Relaxed surfaces of Er2Rh9B6 (P6/mmm)

Miller indices refer to the conventional cell with roughly a = 5.6 Å, c = 8.5 Å. A slab's termination, or an adsorbate's site, needn't be the most stable one. Unless it was free, the lattice is the bulk crystal's, which may come from another functional.

A (10-14) slab (36 B, 12 Er and 54 Rh atoms), relaxed in r2SCAN:
102
Lattice="5.5467 0 0 0 21.0192 0 0 0 26.9644" pbc="T T F"
Rh 4.114 18.886 7.86
B 0.015 7.672 8.076
Rh 2.775 11.184 8.085
B 5.546 14.71 8.154
Rh 1.402 3.302 8.418
Rh 4.133 3.31 8.415
B 2.727 13.051 8.605
Er 5.526 0.853 8.745
Rh 5.479 16.627 8.734
B 2.819 20.094 8.669
Rh 1.393 8.819 8.948
Rh 4.164 8.81 8.947
Er 0.004 11.467 9.111
B 5.545 4.507 9.168
B 0.053 18.732 9.176
Rh 2.764 1.041 9.288
Rh 4.132 14.297 9.517
Rh 1.352 14.326 9.565
Rh 0.001 6.534 9.731
B 2.782 10.209 9.825
B 2.773 3.128 9.867
Er 2.773 17.174 10.007
Rh 1.421 19.879 10.264
Rh 4.165 19.928 10.362
B 0.007 8.709 10.452
B 5.518 15.765 10.54
Rh 2.756 12.222 10.622
Er 2.77 7.017 10.832
Rh 1.377 4.45 10.916
Rh 4.169 4.452 10.914
B 2.784 0.297 11.186
B 2.769 14.282 11.212
Rh 0.034 17.782 11.268
Rh 1.401 10.02 11.536
Rh 4.166 10.038 11.523
B 0.001 5.783 11.822
Rh 2.772 2.306 11.892
B 0.027 19.803 11.887
Er 0 12.959 12.203
Rh 1.388 15.579 12.191
Rh 4.158 15.587 12.186
Rh 5.538 7.815 12.42
B 2.774 4.332 12.518
B 2.782 11.315 12.521
Rh 1.4 0.109 12.809
Rh 4.174 0.119 12.82
Er 0.002 2.764 12.945
B 0.016 9.88 13.127
B 5.537 16.899 13.149
Rh 2.781 13.387 13.161
Rh 4.158 5.649 13.481
Rh 1.384 5.651 13.483
B 2.789 1.42 13.837
B 2.764 15.421 13.815
Rh 0.008 18.933 13.803
Er 2.775 8.536 14.02
Rh 1.401 11.182 14.144
Rh 4.174 11.191 14.155
B 0.001 6.968 14.447
B 0.009 21.005 14.443
Rh 2.765 3.485 14.545
Rh 1.385 16.732 14.778
Rh 4.161 16.74 14.773
Er 2.774 19.361 14.761
B 2.774 5.517 15.142
Rh 5.545 8.994 15.072
B 2.801 12.516 15.077
Rh 1.393 1.262 15.441
Rh 4.175 1.28 15.428
Rh 2.807 14.538 15.696
B 0.011 11.003 15.778
B 5.542 18.037 15.752
Rh 4.15 6.85 16.048
Er 5.544 4.284 16.133
Rh 1.396 6.848 16.05
Rh 5.53 20.097 16.342
B 2.744 16.555 16.424
B 2.781 2.591 16.512
Rh 1.392 12.392 16.603
Rh 4.195 12.441 16.701
Er 0 15.145 16.958
B 0.009 1.091 17.139
B 5.546 8.172 17.097
Rh 2.774 4.766 17.233
Rh 1.359 18.023 17.447
Rh 4.125 17.993 17.399
Rh 5.537 10.259 17.677
B 2.772 6.793 17.797
B 2.827 13.588 17.788
Er 2.778 20.853 17.854
Rh 1.391 2.491 18.017
Rh 4.166 2.481 18.017
Er 2.753 10.448 18.219
Rh 2.706 15.693 18.23
B 0.046 12.226 18.295
B 5.5 19.269 18.359
Rh 1.36 7.99 18.549
Rh 4.175 7.998 18.546
B 2.773 17.609 18.81
Rh 0.002 0.116 18.879
B 2.788 3.628 18.888
Rh 1.34 13.433 19.104

A (10-10) slab (12 B, 4 Er and 18 Rh atoms), relaxed in RPBE with the first 17 atoms held:
34
Lattice="5.6187 0 0 0 8.6018 0 0 0 23.3898" pbc="T T F"
B 2.809 1.431 6.621
B 2.809 7.17 6.621
Rh 1.435 0 7.235
Rh 4.184 0 7.235
Rh 1.421 2.838 7.205
Rh 4.198 2.838 7.205
Rh 1.421 5.763 7.205
Rh 4.198 5.763 7.205
B 2.809 4.301 7.561
B 0 1.444 8.005
B 0 4.301 7.966
B 0 7.158 8.005
Rh 0 0 9.634
Er 2.809 1.769 9.634
Rh 0 2.886 9.634
Rh 0 5.716 9.634
Er 2.809 6.833 9.634
B 0 1.445 11.282
B 0 4.301 11.284
B 0 7.157 11.282
Rh 1.429 2.901 12.038
Rh 4.19 2.901 12.038
Rh 1.429 5.701 12.038
Rh 4.19 5.701 12.038
Rh 1.415 0 12.061
Rh 4.204 0 12.061
B 2.809 1.436 13.1
B 2.809 4.301 13.071
B 2.809 7.166 13.1
Er 0 1.766 14.141
Er 0 6.836 14.141
Rh 2.809 2.872 14.542
Rh 2.809 5.73 14.542
Rh 2.809 0 14.554

A (10-10) slab (12 B, 4 Er and 18 Rh atoms), relaxed in RPBE with the first 17 atoms held:
34
Lattice="5.6187 0 0 0 8.6018 0 0 0 23.3898" pbc="T T F"
Rh 2.809 0 6.336
Rh 2.809 2.877 6.349
Rh 2.809 5.725 6.349
Er 0 1.759 6.725
Er 0 6.843 6.725
B 2.809 1.435 7.797
B 2.809 4.301 7.831
B 2.809 7.167 7.797
Rh 1.405 0 8.823
Rh 4.214 0 8.823
Rh 1.405 2.886 8.823
Rh 4.214 2.886 8.823
Rh 1.405 5.716 8.823
Rh 4.214 5.716 8.823
B 0 1.444 9.634
B 0 4.301 9.634
B 0 7.158 9.634
Rh 0 0 11.255
Er 2.809 1.759 11.26
Rh 0 2.891 11.26
Rh 0 5.711 11.26
Er 2.809 6.843 11.26
B 0 1.445 12.885
B 0 4.301 12.928
B 0 7.157 12.885
B 2.809 4.301 13.329
Rh 1.435 0 13.655
Rh 4.183 0 13.655
Rh 1.421 2.838 13.687
Rh 4.198 2.838 13.687
Rh 1.421 5.763 13.687
Rh 4.198 5.763 13.687
B 2.809 1.432 14.271
B 2.809 7.17 14.271

A (10-10) slab with H added as an adsorbate (24 B, 8 Er, 1 H and 36 Rh atoms), relaxed in RPBE with the first 34 atoms held:
69
Lattice="5.6187 8.6018 0 -5.6187 8.6018 0 0 0 23.3898" pbc="T T F"
B -2.809 7.17 6.621
B 2.809 7.17 6.621
B -2.809 10.033 6.621
B 2.809 10.033 6.621
Rh -1.421 2.838 7.205
Rh 1.421 2.838 7.205
Rh -1.421 5.763 7.205
Rh 1.421 5.763 7.205
Rh -4.184 8.602 7.235
Rh -1.435 8.602 7.235
Rh 1.435 8.602 7.235
Rh 4.184 8.602 7.235
Rh -1.421 11.44 7.205
Rh 1.421 11.44 7.205
Rh -1.421 14.365 7.205
Rh 1.421 14.365 7.205
B -2.809 4.301 7.561
B 2.809 4.301 7.561
B 0 1.444 8.005
B 0 4.301 7.966
B 0 7.158 8.005
B 0 10.046 8.005
B 0 12.903 7.966
B 0 15.759 8.005
Rh 0 0 9.634
Rh 0 2.886 9.634
Rh 0 5.716 9.634
Er -2.809 6.833 9.634
Er 2.809 6.833 9.634
Rh 0 8.602 9.634
Er -2.809 10.371 9.634
Er 2.809 10.371 9.634
Rh 0 11.487 9.634
Rh 0 14.318 9.634
B 0.005 1.444 11.292
B 0 4.301 11.285
B 0.006 7.155 11.282
B 0.003 10.046 11.289
B 0.008 12.904 11.283
B 0.003 15.757 11.282
Rh -1.424 2.896 12.04
Rh 1.431 2.906 12.029
Rh -1.426 5.698 12.034
Rh 1.433 5.699 12.036
Rh -4.195 8.589 12.046
Rh -1.432 11.513 12.035
Rh 1.428 11.498 12.041
Rh -1.423 14.305 12.033
Rh 1.437 14.298 12.034
Rh -1.417 8.592 12.065
Rh 1.414 8.602 12.07
Rh 4.209 8.604 12.061
B -2.79 10.04 13.043
B -2.806 4.3 13.072
B -2.806 7.162 13.118
B 2.811 7.164 13.105
B 2.815 10.037 13.102
B -2.803 12.909 13.061
Er -0.004 6.834 14.131
Er 0.015 15.438 14.131
Er 0.019 1.753 14.166
Er -0.005 10.375 14.15
Rh -2.792 5.723 14.544
Rh 2.831 5.721 14.534
Rh -2.825 11.412 14.535
Rh 2.815 11.476 14.538
Rh 2.835 8.601 14.554
Rh -2.844 8.675 14.557
H -3.425 10.098 15.673

A (10-10) slab with H added as an adsorbate (24 B, 8 Er, 1 H and 36 Rh atoms), relaxed in RPBE with the first 34 atoms held:
69
Lattice="5.6187 8.6018 0 -5.6187 8.6018 0 0 0 23.3898" pbc="T T F"
B -2.809 7.17 6.621
B 2.809 7.17 6.621
B -2.809 10.033 6.621
B 2.809 10.033 6.621
Rh -1.421 2.838 7.205
Rh 1.421 2.838 7.205
Rh -1.421 5.763 7.205
Rh 1.421 5.763 7.205
Rh -4.184 8.602 7.235
Rh -1.435 8.602 7.235
Rh 1.435 8.602 7.235
Rh 4.184 8.602 7.235
Rh -1.421 11.44 7.205
Rh 1.421 11.44 7.205
Rh -1.421 14.365 7.205
Rh 1.421 14.365 7.205
B -2.809 4.301 7.561
B 2.809 4.301 7.561
B 0 1.444 8.005
B 0 4.301 7.966
B 0 7.158 8.005
B 0 10.046 8.005
B 0 12.903 7.966
B 0 15.759 8.005
Rh 0 0 9.634
Rh 0 2.886 9.634
Rh 0 5.716 9.634
Er -2.809 6.833 9.634
Er 2.809 6.833 9.634
Rh 0 8.602 9.634
Er -2.809 10.371 9.634
Er 2.809 10.371 9.634
Rh 0 11.487 9.634
Rh 0 14.318 9.634
B -0.016 1.445 11.286
B -0.014 4.302 11.286
B -0.026 7.155 11.287
B -0.026 10.048 11.287
B -0.014 12.901 11.286
B -0.016 15.759 11.286
Rh -1.45 2.903 12.033
Rh 1.405 2.899 12.041
Rh -1.457 5.695 12.03
Rh 1.403 5.708 12.039
Rh -1.455 8.602 11.985
Rh 4.179 8.602 12.025
Rh -1.457 11.509 12.03
Rh 1.403 11.496 12.039
Rh -1.45 14.3 12.033
Rh 1.405 14.304 12.041
Rh -4.224 8.602 12.125
Rh 1.382 8.602 12.102
B 2.792 4.318 13.071
B -2.836 7.144 13.09
B 2.785 7.173 13.099
B 2.785 10.031 13.099
B -2.836 10.06 13.09
B 2.792 12.885 13.071
Er -0.054 1.77 14.147
Er -0.054 15.434 14.147
Er -0.077 6.851 14.153
Er -0.077 10.353 14.153
Rh -2.865 5.707 14.533
Rh 2.736 5.746 14.541
Rh -2.632 8.602 14.528
Rh -2.865 11.497 14.533
Rh 2.736 11.457 14.541
Rh 2.972 8.602 14.554
H -1.272 8.602 15.575

A (10-10) slab with O added as an adsorbate (24 B, 8 Er, 1 O and 36 Rh atoms), relaxed in RPBE with the first 34 atoms held:
69
Lattice="5.6187 8.6018 0 -5.6187 8.6018 0 0 0 23.3898" pbc="T T F"
B -2.809 7.17 6.621
B 2.809 7.17 6.621
B -2.809 10.033 6.621
B 2.809 10.033 6.621
Rh -1.421 2.838 7.205
Rh 1.421 2.838 7.205
Rh -1.421 5.763 7.205
Rh 1.421 5.763 7.205
Rh -4.184 8.602 7.235
Rh -1.435 8.602 7.235
Rh 1.435 8.602 7.235
Rh 4.184 8.602 7.235
Rh -1.421 11.44 7.205
Rh 1.421 11.44 7.205
Rh -1.421 14.365 7.205
Rh 1.421 14.365 7.205
B -2.809 4.301 7.561
B 2.809 4.301 7.561
B 0 1.444 8.005
B 0 4.301 7.966
B 0 7.158 8.005
B 0 10.046 8.005
B 0 12.903 7.966
B 0 15.759 8.005
Rh 0 0 9.634
Rh 0 2.886 9.634
Rh 0 5.716 9.634
Er -2.809 6.833 9.634
Er 2.809 6.833 9.634
Rh 0 8.602 9.634
Er -2.809 10.371 9.634
Er 2.809 10.371 9.634
Rh 0 11.487 9.634
Rh 0 14.318 9.634
B -0.022 1.45 11.277
B -0.015 4.319 11.292
B -0.028 7.163 11.303
B -0.028 10.04 11.303
B -0.015 12.885 11.292
B -0.022 15.754 11.277
Rh -1.438 2.913 12.025
Rh 1.411 2.912 12.021
Rh -1.45 5.717 12.036
Rh 1.417 5.725 12.031
Rh -1.462 8.602 11.986
Rh 4.179 8.602 12.007
Rh -1.45 11.487 12.036
Rh 1.417 11.478 12.031
Rh -1.438 14.291 12.025
Rh 1.411 14.291 12.021
Rh -4.237 8.602 12.086
Rh 1.403 8.602 12.094
B 2.791 4.329 13.043
B 2.791 12.875 13.043
B -2.846 7.142 13.075
B 2.78 7.183 13.105
B 2.78 10.02 13.105
B -2.846 10.062 13.075
Er -0.013 1.751 14.135
Er -0.013 15.452 14.135
Er -0.045 6.893 14.284
Er -0.045 10.311 14.284
Rh -2.886 5.679 14.51
Rh 2.81 5.745 14.533
Rh -2.736 8.602 14.487
Rh -2.886 11.525 14.51
Rh 2.81 11.459 14.533
Rh 3.122 8.602 14.558
O -0.65 8.602 15.349

A (10-10) slab with O added as an adsorbate (24 B, 8 Er, 1 O and 36 Rh atoms), relaxed in RPBE with the first 34 atoms held:
69
Lattice="5.6187 8.6018 0 -5.6187 8.6018 0 0 0 23.3898" pbc="T T F"
B -2.809 7.17 6.621
B 2.809 7.17 6.621
B -2.809 10.033 6.621
B 2.809 10.033 6.621
Rh -1.421 2.838 7.205
Rh 1.421 2.838 7.205
Rh -1.421 5.763 7.205
Rh 1.421 5.763 7.205
Rh -4.184 8.602 7.235
Rh -1.435 8.602 7.235
Rh 1.435 8.602 7.235
Rh 4.184 8.602 7.235
Rh -1.421 11.44 7.205
Rh 1.421 11.44 7.205
Rh -1.421 14.365 7.205
Rh 1.421 14.365 7.205
B -2.809 4.301 7.561
B 2.809 4.301 7.561
B 0 1.444 8.005
B 0 4.301 7.966
B 0 7.158 8.005
B 0 10.046 8.005
B 0 12.903 7.966
B 0 15.759 8.005
Rh 0 0 9.634
Rh 0 2.886 9.634
Rh 0 5.716 9.634
Er -2.809 6.833 9.634
Er 2.809 6.833 9.634
Rh 0 8.602 9.634
Er -2.809 10.371 9.634
Er 2.809 10.371 9.634
Rh 0 11.487 9.634
Rh 0 14.318 9.634
B -0.003 1.436 11.308
B 0 4.282 11.295
B 0 7.151 11.278
B 0 10.052 11.278
B 0 12.921 11.295
B -0.003 15.767 11.308
Rh -1.437 2.877 12.03
Rh 1.434 2.875 12.03
Rh -1.426 5.69 12.019
Rh 1.425 5.689 12.018
Rh -1.415 8.602 12.018
Rh 1.41 8.602 12.025
Rh -1.426 11.514 12.019
Rh 1.425 11.515 12.018
Rh -1.437 14.327 12.03
Rh 1.434 14.328 12.03
Rh -4.184 8.602 12.063
Rh 4.178 8.602 12.052
B -2.81 4.306 13.036
B -2.81 12.898 13.036
B -2.819 7.167 13.092
B 2.816 7.16 13.091
B -2.819 10.036 13.092
B 2.816 10.044 13.091
Er 0.003 6.865 14.141
Er 0.003 10.339 14.141
Er -0.009 1.709 14.31
Er -0.009 15.495 14.31
Rh -2.75 5.715 14.52
Rh 2.744 5.702 14.518
Rh -2.531 8.602 14.538
Rh 2.567 8.602 14.531
Rh -2.75 11.489 14.52
Rh 2.744 11.501 14.518
O 5.544 8.602 15.428

A (10-10) slab with C added as an adsorbate (24 B, 1 C, 8 Er and 36 Rh atoms), relaxed in RPBE with the first 34 atoms held:
69
Lattice="5.6187 8.6018 0 -5.6187 8.6018 0 0 0 23.3898" pbc="T T F"
Rh -2.809 5.725 6.349
Rh 2.809 5.725 6.349
Rh -2.809 8.602 6.336
Rh 2.809 8.602 6.336
Rh -2.809 11.478 6.349
Rh 2.809 11.478 6.349
Er 0 1.759 6.725
Er 0 6.843 6.725
Er 0 10.361 6.725
Er 0 15.445 6.725
B -2.809 4.301 7.831
B 2.809 4.301 7.831
B -2.809 7.167 7.797
B 2.809 7.167 7.797
B -2.809 10.036 7.797
B 2.809 10.036 7.797
Rh -1.405 2.886 8.823
Rh 1.405 2.886 8.823
Rh -1.405 5.716 8.823
Rh 1.405 5.716 8.823
Rh -4.214 8.602 8.823
Rh -1.405 8.602 8.823
Rh 1.405 8.602 8.823
Rh 4.214 8.602 8.823
Rh -1.405 11.487 8.823
Rh 1.405 11.487 8.823
Rh -1.405 14.318 8.823
Rh 1.405 14.318 8.823
B 0 1.444 9.634
B 0 4.301 9.634
B 0 7.158 9.634
B 0 10.046 9.634
B 0 12.903 9.634
B 0 15.76 9.634
Rh 0.026 8.602 11.217
Rh 5.591 8.602 11.217
Rh 0.008 2.902 11.265
Rh -0.01 5.7 11.264
Er -2.81 6.848 11.315
Er 2.808 6.84 11.257
Er -2.811 10.355 11.315
Er 2.808 10.364 11.257
Rh -0.01 11.504 11.265
Rh 0.008 14.302 11.265
B 0.071 1.458 12.862
B -0.076 7.144 12.862
B -0.076 10.06 12.862
B 0.071 15.746 12.862
B -0.003 4.301 13.011
B -0.002 12.903 13.011
B -2.813 4.312 13.348
B -2.813 12.892 13.349
Rh -4.228 8.602 13.568
Rh -1.396 8.602 13.567
Rh 1.427 8.602 13.608
Rh 4.187 8.602 13.607
Rh -1.42 2.832 13.666
Rh 1.445 2.834 13.736
Rh -1.451 5.767 13.734
Rh 1.414 5.771 13.668
Rh -1.451 11.437 13.734
Rh 1.414 11.433 13.668
Rh -1.42 14.372 13.666
Rh 1.445 14.369 13.736
B 2.807 7.195 14.21
B 2.807 10.009 14.21
B -2.811 7.192 14.722
B -2.812 10.012 14.722
C -2.811 8.602 15.194

A (10-10) slab (24 B, 8 Er and 36 Rh atoms), relaxed in RPBE with the first 34 atoms held:
68
Lattice="5.6187 8.6018 0 -5.6187 8.6018 0 0 0 23.3898" pbc="T T F"
Rh -2.809 5.725 6.349
Rh 2.809 5.725 6.349
Rh -2.809 8.602 6.336
Rh 2.809 8.602 6.336
Rh -2.809 11.478 6.349
Rh 2.809 11.478 6.349
Er 0 1.759 6.725
Er 0 6.843 6.725
Er 0 10.361 6.725
Er 0 15.445 6.725
B -2.809 4.301 7.831
B 2.809 4.301 7.831
B -2.809 7.167 7.797
B 2.809 7.167 7.797
B -2.809 10.036 7.797
B 2.809 10.036 7.797
Rh -1.405 2.886 8.823
Rh 1.405 2.886 8.823
Rh -1.405 5.716 8.823
Rh 1.405 5.716 8.823
Rh -4.214 8.602 8.823
Rh -1.405 8.602 8.823
Rh 1.405 8.602 8.823
Rh 4.214 8.602 8.823
Rh -1.405 11.487 8.823
Rh 1.405 11.487 8.823
Rh -1.405 14.318 8.823
Rh 1.405 14.318 8.823
B 0 1.444 9.634
B 0 4.301 9.634
B 0 7.158 9.634
B 0 10.046 9.634
B 0 12.903 9.634
B 0 15.76 9.634
Rh 0 0 11.252
Rh 0 2.892 11.261
Rh 0 5.71 11.261
Er -2.809 6.843 11.259
Er 2.809 6.843 11.259
Rh 0 8.602 11.252
Er -2.809 10.361 11.259
Er 2.809 10.361 11.259
Rh 0 11.494 11.261
Rh 0 14.312 11.261
B 0 1.447 12.886
B 0 4.301 12.927
B 0 7.155 12.886
B 0 10.049 12.886
B 0 12.903 12.927
B 0 15.757 12.886
B -2.81 4.301 13.33
B 2.809 4.301 13.33
Rh -1.421 2.838 13.691
Rh 1.421 2.838 13.691
Rh -1.421 5.764 13.691
Rh 1.421 5.764 13.691
Rh -4.185 8.602 13.651
Rh -1.434 8.602 13.651
Rh 1.433 8.602 13.651
Rh 4.185 8.602 13.651
Rh -1.421 11.44 13.691
Rh 1.421 11.44 13.691
Rh -1.421 14.366 13.691
Rh 1.421 14.366 13.691
B -2.81 7.172 14.267
B 2.809 7.172 14.267
B -2.81 10.032 14.267
B 2.809 10.032 14.267

A (10-10) slab with S added as an adsorbate (24 B, 8 Er, 36 Rh and 1 S atoms), relaxed in RPBE with the first 34 atoms held:
69
Lattice="5.6187 8.6018 0 -5.6187 8.6018 0 0 0 23.3898" pbc="T T F"
B -2.809 7.17 6.621
B 2.809 7.17 6.621
B -2.809 10.033 6.621
B 2.809 10.033 6.621
Rh -1.421 2.838 7.205
Rh 1.421 2.838 7.205
Rh -1.421 5.763 7.205
Rh 1.421 5.763 7.205
Rh -4.184 8.602 7.235
Rh -1.435 8.602 7.235
Rh 1.435 8.602 7.235
Rh 4.184 8.602 7.235
Rh -1.421 11.44 7.205
Rh 1.421 11.44 7.205
Rh -1.421 14.365 7.205
Rh 1.421 14.365 7.205
B -2.809 4.301 7.561
B 2.809 4.301 7.561
B 0 1.444 8.005
B 0 4.301 7.966
B 0 7.158 8.005
B 0 10.046 8.005
B 0 12.903 7.966
B 0 15.759 8.005
Rh 0 0 9.634
Rh 0 2.886 9.634
Rh 0 5.716 9.634
Er -2.809 6.833 9.634
Er 2.809 6.833 9.634
Rh 0 8.602 9.634
Er -2.809 10.371 9.634
Er 2.809 10.371 9.634
Rh 0 11.487 9.634
Rh 0 14.318 9.634
B 0.016 1.439 11.3
B 0.012 4.288 11.287
B 0.019 7.15 11.276
B 0.019 10.053 11.276
B 0.012 12.916 11.287
B 0.016 15.765 11.3
Rh -1.426 2.888 12.027
Rh 1.436 2.887 12.046
Rh -1.42 5.69 12.026
Rh 1.433 5.689 12.032
Rh -4.176 8.602 12.034
Rh 1.434 8.602 12.012
Rh -1.42 11.513 12.026
Rh 1.433 11.515 12.032
Rh -1.426 14.316 12.027
Rh 1.436 14.317 12.046
Rh -1.394 8.602 12.059
Rh 4.214 8.602 12.107
B -2.795 4.283 13.057
B -2.763 7.156 13.066
B 2.824 7.173 13.107
B -2.763 10.048 13.066
B 2.824 10.031 13.107
B -2.795 12.921 13.057
Er 0.006 6.853 14.136
Er 0.006 10.35 14.136
Er -0.015 1.753 14.226
Er -0.015 15.45 14.226
Rh -2.768 5.709 14.512
Rh 2.805 5.738 14.54
Rh -2.798 8.602 14.513
Rh -2.768 11.495 14.512
Rh 2.805 11.465 14.54
Rh 2.537 8.602 14.555
S -4.636 8.602 16.007

A (10-10) slab with S added as an adsorbate (24 B, 8 Er, 36 Rh and 1 S atoms), relaxed in RPBE with the first 34 atoms held:
69
Lattice="5.6187 8.6018 0 -5.6187 8.6018 0 0 0 23.3898" pbc="T T F"
B -2.809 7.17 6.621
B 2.809 7.17 6.621
B -2.809 10.033 6.621
B 2.809 10.033 6.621
Rh -1.421 2.838 7.205
Rh 1.421 2.838 7.205
Rh -1.421 5.763 7.205
Rh 1.421 5.763 7.205
Rh -4.184 8.602 7.235
Rh -1.435 8.602 7.235
Rh 1.435 8.602 7.235
Rh 4.184 8.602 7.235
Rh -1.421 11.44 7.205
Rh 1.421 11.44 7.205
Rh -1.421 14.365 7.205
Rh 1.421 14.365 7.205
B -2.809 4.301 7.561
B 2.809 4.301 7.561
B 0 1.444 8.005
B 0 4.301 7.966
B 0 7.158 8.005
B 0 10.046 8.005
B 0 12.903 7.966
B 0 15.759 8.005
Rh 0 0 9.634
Rh 0 2.886 9.634
Rh 0 5.716 9.634
Er -2.809 6.833 9.634
Er 2.809 6.833 9.634
Rh 0 8.602 9.634
Er -2.809 10.371 9.634
Er 2.809 10.371 9.634
Rh 0 11.487 9.634
Rh 0 14.318 9.634
B -0.008 1.446 11.279
B -0.014 4.313 11.278
B -0.008 7.161 11.285
B -0.006 10.046 11.298
B -0.005 12.896 11.288
B -0.018 15.749 11.276
Rh -1.422 2.904 12.031
Rh 1.429 2.92 12.045
Rh -1.439 5.708 12.043
Rh 1.414 5.705 12.042
Rh 4.196 8.599 12.047
Rh -1.427 11.497 12.036
Rh 1.439 11.497 12.025
Rh -1.439 14.295 12.036
Rh 1.423 14.297 12.027
Rh -4.214 8.587 12.056
Rh -1.434 8.606 12.052
Rh 1.406 8.604 12.073
B -2.866 10.04 13
B 2.801 4.311 13.068
B -2.824 7.158 13.115
B 2.809 7.165 13.106
B 2.8 10.038 13.095
B 2.8 12.899 13.063
Er 0.001 1.753 14.137
Er -0.015 6.866 14.129
Er 0.008 15.442 14.132
Er 0.041 10.404 14.244
Rh -2.843 5.716 14.539
Rh 2.775 5.724 14.538
Rh 2.852 8.606 14.549
Rh -2.869 8.67 14.542
Rh -2.763 11.401 14.52
Rh 2.866 11.477 14.533
S -1.77 9.999 16.204

A (10-10) slab with CO added as an adsorbate (24 B, 1 C, 8 Er, 1 O and 36 Rh atoms), relaxed in RPBE with the first 34 atoms held:
70
Lattice="5.6187 8.6018 0 -5.6187 8.6018 0 0 0 23.3898" pbc="T T F"
B -2.809 7.17 6.621
B 2.809 7.17 6.621
B -2.809 10.033 6.621
B 2.809 10.033 6.621
Rh -1.421 2.838 7.205
Rh 1.421 2.838 7.205
Rh -1.421 5.763 7.205
Rh 1.421 5.763 7.205
Rh -4.184 8.602 7.235
Rh -1.435 8.602 7.235
Rh 1.435 8.602 7.235
Rh 4.184 8.602 7.235
Rh -1.421 11.44 7.205
Rh 1.421 11.44 7.205
Rh -1.421 14.365 7.205
Rh 1.421 14.365 7.205
B -2.809 4.301 7.561
B 2.809 4.301 7.561
B 0 1.444 8.005
B 0 4.301 7.966
B 0 7.158 8.005
B 0 10.046 8.005
B 0 12.903 7.966
B 0 15.759 8.005
Rh 0 0 9.634
Rh 0 2.886 9.634
Rh 0 5.716 9.634
Er -2.809 6.833 9.634
Er 2.809 6.833 9.634
Rh 0 8.602 9.634
Er -2.809 10.371 9.634
Er 2.809 10.371 9.634
Rh 0 11.487 9.634
Rh 0 14.318 9.634
B -0.014 1.443 11.302
B -0.009 4.293 11.287
B -0.005 7.149 11.275
B -0.014 10.046 11.287
B -0.007 12.907 11.277
B -0.013 15.763 11.283
Rh -1.459 2.908 12.022
Rh -1.433 5.7 12.03
Rh 1.425 5.688 12.038
Rh -1.439 8.585 12.04
Rh -1.453 11.519 12.033
Rh 1.407 11.501 12.03
Rh -1.429 14.304 12.035
Rh 1.426 14.303 12.037
Rh 1.399 2.891 12.089
Rh -4.22 8.594 12.101
Rh 1.397 8.596 12.052
Rh 4.186 8.602 12.069
B -2.777 10.037 13.005
B -2.818 4.315 13.063
B 2.781 4.306 13.063
B 2.798 7.149 13.104
B -2.82 7.159 13.113
B 2.784 10.038 13.1
Er 0.003 6.833 14.136
Er 0 10.348 14.149
Er 0.016 15.401 14.134
Er -0.187 1.753 14.213
Rh 2.864 5.706 14.541
Rh 2.728 8.589 14.547
Rh 2.731 11.495 14.531
Rh -2.781 5.739 14.551
Rh -2.731 8.695 14.587
Rh -2.785 11.372 14.575
C -3.648 10.005 15.798
O 0.868 1.481 16.364

A (10-10) slab with CO added as an adsorbate (24 B, 1 C, 8 Er, 1 O and 36 Rh atoms), relaxed in RPBE with the first 34 atoms held:
70
Lattice="5.6187 8.6018 0 -5.6187 8.6018 0 0 0 23.3898" pbc="T T F"
B -2.809 7.17 6.621
B 2.809 7.17 6.621
B -2.809 10.033 6.621
B 2.809 10.033 6.621
Rh -1.421 2.838 7.205
Rh 1.421 2.838 7.205
Rh -1.421 5.763 7.205
Rh 1.421 5.763 7.205
Rh -4.184 8.602 7.235
Rh -1.435 8.602 7.235
Rh 1.435 8.602 7.235
Rh 4.184 8.602 7.235
Rh -1.421 11.44 7.205
Rh 1.421 11.44 7.205
Rh -1.421 14.365 7.205
Rh 1.421 14.365 7.205
B -2.809 4.301 7.561
B 2.809 4.301 7.561
B 0 1.444 8.005
B 0 4.301 7.966
B 0 7.158 8.005
B 0 10.046 8.005
B 0 12.903 7.966
B 0 15.759 8.005
Rh 0 0 9.634
Rh 0 2.886 9.634
Rh 0 5.716 9.634
Er -2.809 6.833 9.634
Er 2.809 6.833 9.634
Rh 0 8.602 9.634
Er -2.809 10.371 9.634
Er 2.809 10.371 9.634
Rh 0 11.487 9.634
Rh 0 14.318 9.634
B -0.015 1.449 11.295
B -0.008 4.301 11.297
B -0.015 7.153 11.295
B 0 10.033 11.275
B -0.001 12.903 11.295
B 0 15.772 11.275
Rh -1.449 2.908 12.043
Rh 1.423 2.884 12.029
Rh -1.449 5.694 12.043
Rh 1.423 5.718 12.029
Rh -1.427 8.577 12.038
Rh 4.192 8.627 12.038
Rh -1.436 11.48 12.048
Rh 1.407 11.492 12.037
Rh -1.436 14.326 12.048
Rh 1.407 14.314 12.037
Rh -4.21 8.625 12.077
Rh 1.408 8.578 12.077
B -2.769 12.903 12.956
B -2.815 7.187 13.112
B 2.793 7.183 13.086
B -2.825 10.021 13.086
B 2.804 10.016 13.112
B 2.782 12.903 13.07
Er 0.004 10.205 14.122
Er 0.004 15.601 14.122
Er -0.07 2.094 14.287
Er -0.07 6.508 14.287
Rh -2.929 5.742 14.537
Rh 2.758 5.651 14.538
Rh 2.689 11.462 14.537
Rh -2.861 11.553 14.538
Rh -2.684 8.631 14.566
Rh 2.934 8.572 14.566
O 0.263 4.301 15.412
C 1.551 4.301 15.381
